Relaxed structures from a DFT study of these cases:
- a regular Si-Si bond with added H near the interface of nitrided SiO2 on Si(001)
- a regular Si-Si bond near the interface of nitrided SiO2 on Si(001)

They can include metastable forms and reference structures, such as a clean host or a free molecule. Learned potentials proposed many of the starting structures, and made any amorphous part.

A periodic cell (H6N9O79Si169, charge +1), relaxed in r2SCAN:
263
Lattice="12.1738 0 0 0 12.1738 0 0.1774 0.0424 29.7856" pbc="T T T"
O 0.742 5.778 0.119
O 4.861 9.857 0.165
O 7.213 2.598 0.307
Si 10.697 11.724 0.324
Si 1.611 0.293 0.356
Si 8.763 3.052 0.547
Si 4.027 5.392 0.536
O 1.284 3.427 0.647
Si 10.762 7.887 0.585
Si 6.36 10.371 0.602
Si 5.779 1.917 0.655
Si 8.481 7.003 0.719
Si 3.413 9.289 0.708
Si 0.072 6.349 1.542
Si 9.789 1.262 1.725
Si 1.411 2.214 1.735
Si 10.94 9.88 1.803
Si 4.845 3.67 1.884
Si 8.607 4.971 1.872
Si 3.758 7.301 1.858
Si 7.346 8.651 1.9
Si 6.102 0.041 1.996
Si 2.417 10.944 1.959
Si 11.64 1.848 3.087
Si 10.555 5.453 3.075
Si 1.839 6.772 3.102
Si 8.026 0.621 3.209
Si 3.077 2.974 3.242
Si 6.725 4.336 3.175
Si 5.552 7.925 3.234
Si 9.164 9.291 3.24
Si 0.594 10.306 3.235
Si 4.238 11.646 3.293
Si 9.852 7.333 4.439
Si 0.032 0.032 4.513
Si 7.354 2.485 4.505
Si 11.049 3.659 4.501
Si 2.439 4.904 4.457
Si 6.143 6.111 4.59
Si 1.252 8.514 4.578
Si 4.896 9.766 4.564
Si 3.699 1.25 4.683
Si 8.575 11.032 4.657
Si 9.177 3.115 5.847
Si 1.828 0.615 5.942
Si 5.57 1.864 5.946
Si 0.66 4.32 5.87
Si 4.267 5.493 5.874
Si 8.019 6.732 5.859
Si 11.599 7.928 5.909
Si 3.086 9.136 5.922
Si 6.721 10.382 5.937
Si 10.437 11.616 5.949
Si 9.734 1.281 7.223
Si 1.307 2.516 7.23
Si 6.139 0.024 7.304
Si 4.915 3.694 7.272
Si 8.586 4.921 7.256
Si 0.045 6.115 7.274
Si 3.693 7.304 7.275
Si 7.367 8.536 7.252
Si 11.006 9.753 7.287
Si 2.483 10.961 7.287
Si 11.511 2.187 8.428
Si 7.972 0.637 8.649
Si 6.746 4.319 8.623
Si 10.39 5.557 8.635
Si 1.88 6.682 8.646
Si 5.537 7.91 8.62
Si 9.173 9.152 8.637
Si 0.699 10.246 8.637
Si 4.309 11.569 8.646
Si 3.1 3.07 8.655
H 11.922 0.896 9.265
Si 3.693 1.221 9.984
Si 7.355 2.476 9.965
Si 11.001 3.782 10.042
Si 2.516 4.893 10.034
Si 6.149 6.123 10.028
Si 9.776 7.352 10.033
Si 4.905 9.726 9.994
Si 8.567 10.965 9.995
Si 1.278 8.46 10.061
Si 0.164 11.868 10.217
Si 5.527 1.851 11.309
Si 9.176 3.086 11.332
Si 6.73 10.338 11.343
Si 1.937 0.595 11.431
Si 0.696 4.283 11.392
Si 4.332 5.537 11.417
Si 7.969 6.715 11.409
Si 11.598 7.913 11.421
Si 3.098 9.11 11.407
Si 10.371 11.522 11.406
Si 9.845 1.264 12.641
Si 6.084 12.178 12.642
Si 1.303 2.44 12.738
Si 4.986 3.671 12.692
Si 8.586 4.867 12.759
Si 12.219 6.08 12.776
Si 3.716 7.346 12.848
Si 7.339 8.545 12.761
Si 10.993 9.735 12.812
Si 2.447 10.905 12.794
Si 7.96 0.654 13.864
Si 3.191 3.049 14.031
Si 11.65 1.805 14.067
Si 6.771 4.244 14.127
Si 10.416 5.404 14.141
Si 9.146 9.159 14.137
Si 4.291 11.547 14.069
Si 1.83 6.725 14.163
Si 5.571 7.97 14.218
Si 0.615 10.343 14.223
Si 8.526 11.127 15.322
Si 3.758 1.222 15.397
Si 7.412 2.353 15.373
Si 2.524 4.832 15.383
Si 9.789 7.267 15.402
Si 11.044 3.56 15.511
Si 6.167 6.038 15.516
Si 12.188 0.041 15.553
Si 1.182 8.51 15.62
Si 4.97 9.872 15.58
Si 5.757 1.281 16.642
Si 9.365 2.405 16.691
Si 0.883 3.862 16.729
Si 4.173 5.808 16.745
Si 6.62 11.222 16.719
Si 10.113 12.169 16.713
Si 1.869 0.91 16.759
Si 7.932 6.96 16.75
Si 3.189 8.881 16.825
Si 11.379 8.061 16.904
H 10.792 9.43 16.94
O 3.71 7.347 17.034
O 7.261 8.483 17.025
O 1.393 2.397 17.295
H 5.584 1.853 18.003
O 0.729 4.886 17.982
O 2.339 12.14 18.016
O 9.019 3.211 18.118
O 4.229 5.155 18.24
N 9.96 11.332 18.255
O 0.415 10.476 18.385
N 7.185 10.796 18.373
Si 7.043 9.091 18.534
N 3.006 9.476 18.462
Si 1.954 10.786 18.833
Si 8.409 6.679 19.046
O 5.565 8.714 19.029
Si 8.475 11.658 19.118
Si 11.202 10.575 19.222
O 8.196 1.087 19.295
Si 11.194 7.461 19.26
O 8.136 8.274 19.43
Si 8.381 2.69 19.523
Si 0.842 5.218 19.562
O 7.14 5.834 19.561
Si 4.074 8.73 19.628
N 9.951 6.2 19.685
O 0.432 6.787 19.742
Si 3.809 5.582 19.758
O 6.904 3.279 19.894
O 3.712 7.186 19.965
O 2.341 4.97 20.1
N 10.973 9.015 20.061
O 11.881 4.336 20.306
O 1.96 11.021 20.428
O 11.339 11.704 20.399
Si 6.545 4.72 20.562
O 8.764 11.143 20.631
Si 10.363 4.79 20.715
O 4.947 4.911 20.698
N 9.394 3.291 20.806
O 4.056 9.626 20.982
Si 10.093 11.67 21.441
Si 2.922 10.579 21.652
Si 10.747 9.009 21.802
O 7.341 4.98 21.951
O 9.825 0.893 22.108
Si 9.308 2.397 22.324
O 10.477 5.34 22.255
O 9.439 8.179 22.253
O 3.474 11.952 22.293
O 10.497 10.491 22.441
O 12.056 8.464 22.587
O 2.18 9.709 22.778
O 7.841 2.241 23.035
O 5.842 0.512 23.081
O 10.376 3.009 23.354
Si 7.044 5.645 23.395
Si 10.984 4.489 23.544
O 5.446 5.533 23.476
O 7.432 7.211 23.538
Si 4.303 0.329 23.553
O 0.418 4.442 23.607
Si 0.957 9.102 23.621
Si 8.742 8.159 23.728
Si 6.983 1.229 23.987
O 2.893 5.239 24.001
O 3.85 1.783 24.147
O 8.392 9.646 24.3
O 7.786 4.781 24.548
O 7.918 0.074 24.57
Si 4.364 5.433 24.64
O 1.437 7.908 24.597
O 0.369 10.269 24.561
Si 1.569 4.64 24.712
H 9.653 7.521 24.672
O 4.146 11.407 24.736
O 10.371 5.04 24.93
Si 8.733 10.993 25.148
O 10.288 11.451 25.082
O 6.181 1.957 25.238
Si 4.625 2.463 25.431
O 1.871 3.29 25.542
O 4.655 4.085 25.493
O 4.5 6.791 25.508
Si 8.97 4.639 25.649
Si 11.662 10.917 25.733
O 1.094 5.648 25.862
O 5.351 9.392 25.881
Si 0.895 7.221 25.959
Si 4.349 10.654 26.134
O 9.046 3.137 26.249
O 11.497 7.441 26.22
Si 5.254 7.867 26.458
O 0.356 12.054 26.482
O 2.966 10.005 26.703
O 8.361 10.759 26.704
O 6.733 7.36 26.787
N 3.768 2.043 26.892
O 8.707 5.644 26.867
O 11.255 9.885 26.903
Si 2.285 2.93 27.067
O 1.69 7.774 27.239
O 4.848 11.742 27.246
O 9.209 8.195 27.25
Si 10.807 8.405 27.311
O 10.794 1.486 27.475
Si 8.137 7.011 27.48
Si 9.391 2.263 27.576
H 7.263 1.339 27.739
O 1.152 2.022 27.739
Si 2.858 8.743 27.725
Si 12.242 0.845 27.752
N 8.227 1.048 27.847
O 4.292 7.969 27.765
Si 4.206 0.844 28.036
O 2.335 4.244 28.044
Si 8.439 11.549 28.113
O 9.537 3.311 28.827
O 11.341 8.097 28.793
O 9.857 11.33 28.895
O 2.946 0.41 28.966
O 5.342 1.476 29.003
O 7.294 10.854 29.023
O 7.915 6.809 29.057
H 5.12 5.63 29.167
O 2.551 9.202 29.233
N 0.209 0.107 29.339
Si 2.086 4.707 29.591

A periodic cell (H6N9O79Si169, net moment 1 μB), relaxed in r2SCAN:
263
Lattice="12.1738 0 0 0 12.1738 0 0.1774 0.0424 29.7856" pbc="T T T"
O 0.731 5.76 0.122
O 4.85 9.84 0.161
O 7.202 2.58 0.295
Si 10.686 11.713 0.329
Si 1.603 0.281 0.365
Si 8.75 3.037 0.547
Si 4.017 5.379 0.539
O 1.277 3.402 0.633
Si 10.755 7.869 0.59
Si 6.348 10.356 0.603
Si 5.768 1.906 0.66
Si 8.473 6.989 0.722
Si 3.405 9.272 0.717
Si 0.06 6.327 1.551
Si 9.778 1.251 1.728
Si 1.398 2.202 1.742
Si 10.931 9.866 1.801
Si 4.834 3.659 1.888
Si 8.593 4.952 1.871
Si 3.744 7.283 1.868
Si 7.333 8.636 1.898
Si 6.09 0.028 1.994
Si 2.407 10.928 1.963
Si 11.629 1.833 3.094
Si 10.542 5.421 3.072
Si 1.826 6.746 3.116
Si 8.011 0.609 3.208
Si 3.065 2.964 3.244
Si 6.714 4.32 3.179
Si 5.543 7.911 3.239
Si 9.152 9.274 3.236
Si 0.582 10.292 3.239
Si 4.229 11.634 3.295
Si 9.835 7.303 4.419
Si 12.193 0.015 4.52
Si 7.347 2.473 4.509
Si 11.039 3.64 4.514
Si 2.416 4.875 4.481
Si 6.133 6.096 4.595
Si 1.237 8.495 4.58
Si 4.885 9.753 4.566
Si 8.564 11.019 4.648
Si 3.686 1.24 4.682
Si 1.821 0.612 5.944
Si 5.557 1.856 5.944
Si 9.168 3.084 5.856
Si 0.649 4.267 5.909
Si 4.256 5.481 5.88
Si 8.014 6.713 5.86
Si 11.575 7.884 5.887
Si 3.073 9.128 5.925
Si 6.711 10.374 5.938
Si 10.413 11.603 5.948
Si 9.757 1.273 7.242
Si 7.362 8.524 7.25
Si 10.986 9.714 7.244
Si 6.125 0.02 7.304
Si 1.257 2.458 7.288
Si 4.908 3.685 7.277
Si 8.592 4.903 7.256
Si 12.211 6.091 7.274
Si 3.681 7.297 7.275
Si 2.461 10.956 7.281
Si 7.971 0.624 8.634
Si 11.557 1.9 8.589
Si 3.085 3.069 8.65
Si 6.75 4.311 8.622
Si 10.403 5.506 8.647
Si 1.862 6.702 8.648
Si 5.527 7.908 8.616
Si 9.169 9.138 8.632
Si 0.64 10.269 8.592
Si 4.288 11.571 8.644
Si 11.869 12.062 9.698
Si 3.767 1.257 9.987
Si 7.401 2.478 9.961
Si 11.045 3.703 10.011
Si 2.516 4.905 10.028
Si 6.152 6.122 10.022
Si 9.781 7.327 10.017
Si 1.247 8.507 10.04
Si 4.88 9.725 9.988
Si 8.524 10.949 9.992
H 0.947 0.339 10.672
Si 5.582 1.871 11.309
Si 9.215 3.1 11.325
Si 6.696 10.332 11.336
Si 10.34 11.538 11.342
Si 0.701 4.288 11.384
Si 4.335 5.545 11.412
Si 7.972 6.719 11.402
Si 11.592 7.923 11.407
Si 3.076 9.123 11.392
Si 2.198 0.709 11.608
Si 9.859 1.265 12.62
Si 6.099 12.186 12.641
Si 5.004 3.685 12.69
Si 8.601 4.875 12.749
Si 1.353 2.507 12.791
Si 12.23 6.093 12.761
Si 3.719 7.362 12.834
Si 7.345 8.554 12.751
Si 11.008 9.774 12.763
Si 2.481 10.91 12.813
Si 7.983 0.66 13.858
Si 11.667 1.811 14.049
Si 3.23 3.092 14.073
Si 6.789 4.256 14.121
Si 10.429 5.419 14.131
Si 9.169 9.184 14.104
Si 4.317 11.557 14.08
Si 1.84 6.739 14.155
Si 5.579 7.981 14.21
Si 0.62 10.363 14.206
Si 8.547 11.135 15.316
Si 3.781 1.236 15.407
Si 7.426 2.359 15.365
Si 2.545 4.871 15.407
Si 9.803 7.292 15.382
Si 12.205 0.056 15.545
Si 11.057 3.569 15.495
Si 6.179 6.049 15.509
Si 1.2 8.53 15.608
Si 4.998 9.884 15.585
Si 5.78 1.285 16.646
Si 9.38 2.415 16.681
Si 0.891 3.876 16.723
Si 7.948 6.974 16.734
Si 6.644 11.227 16.718
Si 10.13 12.181 16.706
Si 1.885 0.925 16.755
Si 4.192 5.84 16.752
Si 3.21 8.906 16.822
Si 11.394 8.073 16.892
H 10.805 9.441 16.95
O 7.266 8.489 17.031
O 3.742 7.379 17.06
O 1.404 2.412 17.292
H 5.617 1.853 18.01
O 0.719 4.885 17.989
O 2.343 12.162 18.025
O 9.031 3.217 18.115
O 4.255 5.178 18.246
N 9.978 11.348 18.256
O 0.429 10.482 18.388
N 7.205 10.802 18.378
Si 7.057 9.098 18.537
N 3.025 9.499 18.464
Si 1.966 10.803 18.833
Si 8.425 6.682 19.03
O 5.584 8.728 19.053
Si 8.492 11.666 19.116
Si 11.207 7.467 19.248
Si 11.215 10.582 19.219
O 8.21 1.093 19.305
O 8.152 8.275 19.429
Si 8.392 2.697 19.517
Si 0.851 5.226 19.563
O 7.156 5.838 19.552
Si 4.085 8.745 19.63
N 9.964 6.203 19.683
O 0.443 6.796 19.742
Si 3.822 5.599 19.758
O 6.915 3.286 19.893
O 3.719 7.201 19.974
O 2.354 4.981 20.095
N 10.982 9.02 20.057
O 11.897 4.348 20.326
O 1.965 11.034 20.43
O 11.355 11.705 20.404
Si 6.556 4.729 20.553
O 8.779 11.148 20.631
Si 10.372 4.799 20.717
O 4.96 4.927 20.7
N 9.404 3.297 20.805
O 4.059 9.634 20.991
Si 10.106 11.673 21.441
Si 2.921 10.584 21.653
Si 10.749 9.01 21.794
O 7.351 4.987 21.945
O 9.839 0.896 22.11
O 9.436 8.185 22.246
Si 9.313 2.398 22.319
O 10.475 5.345 22.262
O 3.471 11.955 22.301
O 10.505 10.491 22.441
O 12.051 8.458 22.588
O 2.171 9.713 22.776
O 7.844 2.236 23.029
O 5.843 0.508 23.085
O 10.375 3.011 23.356
Si 7.052 5.64 23.393
Si 10.986 4.49 23.546
O 5.455 5.518 23.478
O 7.436 7.207 23.541
Si 4.304 0.326 23.559
O 0.42 4.439 23.604
Si 0.954 9.097 23.62
Si 8.744 8.16 23.722
Si 6.986 1.228 23.987
O 2.898 5.23 23.997
O 3.853 1.781 24.15
O 8.386 9.644 24.296
O 7.797 4.772 24.54
O 7.923 0.073 24.57
Si 4.368 5.427 24.638
O 1.441 7.9 24.589
O 0.365 10.255 24.57
Si 1.572 4.634 24.709
H 9.661 7.525 24.662
O 4.146 11.402 24.74
O 10.378 5.034 24.937
O 10.287 11.438 25.086
O 6.183 1.958 25.236
Si 8.73 10.988 25.15
Si 4.625 2.459 25.437
O 1.872 3.284 25.539
O 4.655 4.082 25.499
O 4.501 6.791 25.497
Si 8.974 4.628 25.65
Si 11.659 10.905 25.742
O 1.098 5.644 25.856
O 5.351 9.388 25.882
Si 0.896 7.218 25.952
Si 4.347 10.649 26.138
O 9.046 3.125 26.245
O 11.498 7.439 26.21
Si 5.253 7.861 26.455
O 0.353 12.043 26.486
O 2.966 9.996 26.704
O 8.355 10.749 26.703
O 6.731 7.35 26.78
N 3.762 2.037 26.892
O 8.7 5.632 26.865
O 11.252 9.873 26.911
Si 2.278 2.924 27.067
O 1.689 7.77 27.233
O 9.207 8.182 27.236
O 4.842 11.737 27.249
Si 10.805 8.39 27.312
O 10.785 1.471 27.469
Si 8.135 7.001 27.479
Si 9.383 2.25 27.577
O 1.14 2.015 27.728
Si 2.857 8.735 27.728
Si 12.234 0.834 27.757
N 8.219 1.035 27.845
H 7.254 1.334 27.78
O 4.29 7.957 27.759
Si 4.196 0.838 28.042
O 2.326 4.238 28.041
Si 8.43 11.536 28.117
O 9.526 3.298 28.824
O 11.332 8.067 28.791
O 9.85 11.317 28.893
O 2.932 0.405 28.963
O 5.333 1.472 29.002
O 7.281 10.84 29.019
O 7.913 6.802 29.053
H 5.103 5.617 29.165
O 2.547 9.186 29.234
N 0.2 0.099 29.34
Si 2.077 4.693 29.596

A periodic cell (H6N9O79Si169, net moment 1 μB), relaxed in r2SCAN:
263
Lattice="12.1738 0 0 0 12.1738 0 0.1774 0.0424 29.7856" pbc="T T T"
O 0.754 5.751 0.122
O 4.866 9.833 0.164
O 7.217 2.569 0.295
Si 10.698 11.705 0.331
Si 1.614 0.272 0.365
Si 8.765 3.028 0.547
Si 4.041 5.361 0.546
O 1.295 3.393 0.638
Si 10.776 7.858 0.589
Si 6.364 10.351 0.605
Si 5.784 1.896 0.666
Si 8.497 6.977 0.72
Si 3.42 9.263 0.716
Si 0.081 6.315 1.551
Si 9.794 1.243 1.732
Si 1.415 2.192 1.746
Si 10.947 9.856 1.801
Si 4.859 3.646 1.904
Si 8.611 4.941 1.872
Si 3.764 7.272 1.863
Si 7.361 8.628 1.889
Si 6.109 0.02 2.002
Si 2.424 10.92 1.963
Si 11.646 1.824 3.099
Si 10.56 5.407 3.069
Si 1.846 6.734 3.113
Si 8.032 0.6 3.218
Si 6.744 4.305 3.196
Si 5.575 7.893 3.219
Si 9.172 9.267 3.24
Si 0.599 10.283 3.238
Si 3.081 2.952 3.252
Si 4.245 11.624 3.298
Si 9.85 7.288 4.413
Si 0.04 0.007 4.524
Si 7.382 2.459 4.535
Si 11.056 3.631 4.52
Si 2.432 4.868 4.486
Si 4.927 9.733 4.541
Si 6.152 6.09 4.595
Si 1.257 8.485 4.573
Si 3.701 1.228 4.692
Si 8.589 11.012 4.662
Si 9.208 3.071 5.893
Si 0.661 4.262 5.913
Si 4.276 5.472 5.879
Si 8.028 6.711 5.862
Si 11.594 7.87 5.878
Si 3.119 9.097 5.887
Si 6.73 10.367 5.937
Si 1.831 0.604 5.956
Si 5.575 1.847 5.951
Si 10.44 11.606 5.964
Si 10.987 9.688 7.225
Si 2.531 10.919 7.226
Si 6.14 0.011 7.309
Si 9.801 1.26 7.293
Si 1.266 2.457 7.297
Si 4.921 3.677 7.278
Si 8.6 4.905 7.264
Si 0.046 6.087 7.277
Si 3.699 7.284 7.274
Si 7.379 8.523 7.254
Si 0.784 9.97 8.408
Si 7.975 0.637 8.642
Si 3.101 3.048 8.647
Si 6.75 4.314 8.625
Si 10.393 5.553 8.649
Si 1.886 6.655 8.646
Si 5.542 7.904 8.617
Si 9.178 9.16 8.643
Si 4.301 11.562 8.648
Si 11.584 1.969 8.653
H 0.384 11.303 9.267
Si 3.683 1.219 9.988
Si 7.361 2.477 9.97
Si 11.009 3.768 10.02
Si 2.519 4.868 10.031
Si 6.15 6.122 10.026
Si 9.776 7.359 10.028
Si 4.908 9.725 9.989
Si 8.572 10.983 9.996
Si 1.288 8.425 10.058
Si 12.124 0.352 10.223
Si 5.52 1.862 11.303
Si 9.182 3.11 11.332
Si 6.73 10.355 11.336
Si 1.901 0.663 11.433
Si 0.682 4.301 11.391
Si 4.326 5.546 11.41
Si 7.966 6.732 11.407
Si 11.592 7.941 11.414
Si 3.089 9.136 11.397
Si 10.363 11.595 11.398
Si 6.074 0.021 12.639
Si 9.807 1.293 12.664
Si 4.984 3.686 12.69
Si 1.319 2.489 12.764
Si 8.58 4.885 12.756
Si 12.218 6.107 12.765
Si 3.709 7.368 12.834
Si 7.337 8.566 12.752
Si 10.999 9.789 12.773
Si 2.412 10.946 12.757
Si 7.927 0.691 13.886
Si 4.262 11.573 14.043
Si 11.642 1.834 14.06
Si 3.198 3.092 14.056
Si 6.764 4.265 14.126
Si 10.414 5.43 14.132
Si 9.154 9.199 14.107
Si 1.827 6.752 14.155
Si 5.563 7.995 14.206
Si 0.607 10.372 14.211
Si 8.518 11.151 15.316
Si 3.751 1.243 15.394
Si 7.386 2.384 15.396
Si 2.523 4.872 15.394
Si 9.788 7.303 15.38
Si 12.18 0.069 15.546
Si 11.037 3.585 15.508
Si 6.158 6.064 15.505
Si 1.179 8.539 15.609
Si 4.955 9.902 15.56
Si 5.739 1.294 16.656
Si 9.357 2.428 16.688
Si 0.876 3.888 16.724
Si 4.17 5.845 16.746
Si 7.93 6.986 16.728
Si 6.613 11.239 16.712
Si 10.105 12.191 16.706
Si 1.86 0.935 16.752
Si 3.185 8.912 16.817
Si 11.377 8.079 16.894
O 7.251 8.502 17.022
H 10.789 9.447 16.957
O 3.716 7.384 17.052
O 1.389 2.424 17.293
H 5.543 1.84 18.025
O 0.72 4.905 17.986
O 2.325 12.171 18.02
O 9.019 3.227 18.126
O 4.231 5.185 18.242
N 9.955 11.352 18.254
O 0.412 10.491 18.389
N 7.177 10.81 18.374
Si 7.039 9.105 18.53
N 3.007 9.508 18.459
Si 1.951 10.813 18.83
Si 8.41 6.689 19.024
O 5.565 8.725 19.038
Si 8.468 11.671 19.113
Si 11.191 7.472 19.249
Si 11.195 10.588 19.216
O 8.189 1.099 19.305
O 8.133 8.283 19.423
Si 8.376 2.702 19.523
O 7.14 5.842 19.54
Si 0.839 5.234 19.563
Si 4.069 8.752 19.621
N 9.947 6.208 19.682
O 0.425 6.802 19.749
Si 3.806 5.607 19.756
O 6.9 3.292 19.899
O 3.698 7.21 19.969
O 2.34 4.989 20.102
N 10.965 9.026 20.055
O 11.882 4.349 20.313
O 1.958 11.046 20.428
O 11.335 11.71 20.402
Si 6.544 4.74 20.55
O 8.757 11.152 20.628
Si 10.36 4.802 20.714
O 4.948 4.941 20.698
N 9.392 3.301 20.809
O 4.052 9.643 20.98
Si 10.086 11.675 21.438
Si 2.916 10.59 21.648
Si 10.738 9.014 21.793
O 7.349 5.005 21.936
O 9.823 0.897 22.11
O 9.43 8.183 22.248
Si 9.307 2.402 22.322
O 10.479 5.346 22.259
O 3.471 11.957 22.303
O 10.487 10.494 22.439
O 12.044 8.467 22.583
O 2.168 9.715 22.768
O 7.841 2.243 23.038
O 5.847 0.506 23.088
O 10.379 3.011 23.352
Si 7.055 5.641 23.392
Si 10.993 4.489 23.541
O 5.46 5.507 23.481
Si 4.307 0.325 23.56
O 0.428 4.436 23.601
O 7.432 7.209 23.55
Si 0.951 9.099 23.613
Si 8.743 8.159 23.726
Si 6.989 1.227 23.991
O 2.904 5.226 24.001
O 3.858 1.78 24.153
O 8.389 9.644 24.3
O 7.81 4.769 24.53
O 7.928 0.073 24.571
Si 4.375 5.422 24.643
O 1.438 7.898 24.579
O 0.368 10.256 24.567
Si 1.577 4.631 24.71
H 9.661 7.523 24.665
O 4.152 11.4 24.741
O 10.389 5.033 24.934
O 10.292 11.439 25.09
O 6.188 1.954 25.242
Si 8.736 10.988 25.153
Si 4.63 2.456 25.441
O 1.876 3.282 25.542
O 4.66 4.079 25.506
O 4.513 6.787 25.497
Si 8.984 4.628 25.644
Si 11.665 10.904 25.743
O 1.103 5.644 25.855
Si 0.901 7.218 25.947
O 5.358 9.386 25.882
Si 4.356 10.648 26.14
O 9.057 3.125 26.244
O 11.503 7.438 26.209
Si 5.262 7.859 26.457
O 0.362 12.04 26.486
O 2.976 9.998 26.709
O 8.361 10.747 26.705
O 6.74 7.352 26.788
N 3.769 2.031 26.895
O 8.708 5.634 26.856
O 11.26 9.872 26.912
Si 2.286 2.92 27.07
O 1.696 7.774 27.224
O 9.217 8.181 27.247
O 4.856 11.737 27.248
Si 10.815 8.389 27.315
O 10.796 1.468 27.469
Si 8.145 6.998 27.481
Si 9.395 2.249 27.574
O 1.149 2.012 27.733
Si 2.865 8.733 27.728
Si 12.244 0.83 27.759
N 8.23 1.034 27.839
H 7.265 1.332 27.765
O 4.296 7.954 27.759
Si 4.206 0.833 28.045
O 2.34 4.233 28.043
Si 8.44 11.537 28.117
O 9.539 3.293 28.824
O 11.351 8.065 28.791
O 9.859 11.317 28.895
O 2.941 0.395 28.962
O 5.338 1.468 29.011
O 7.29 10.846 29.021
O 7.929 6.785 29.054
H 5.127 5.596 29.17
O 2.557 9.179 29.236
N 0.211 0.092 29.342
Si 2.098 4.682 29.6
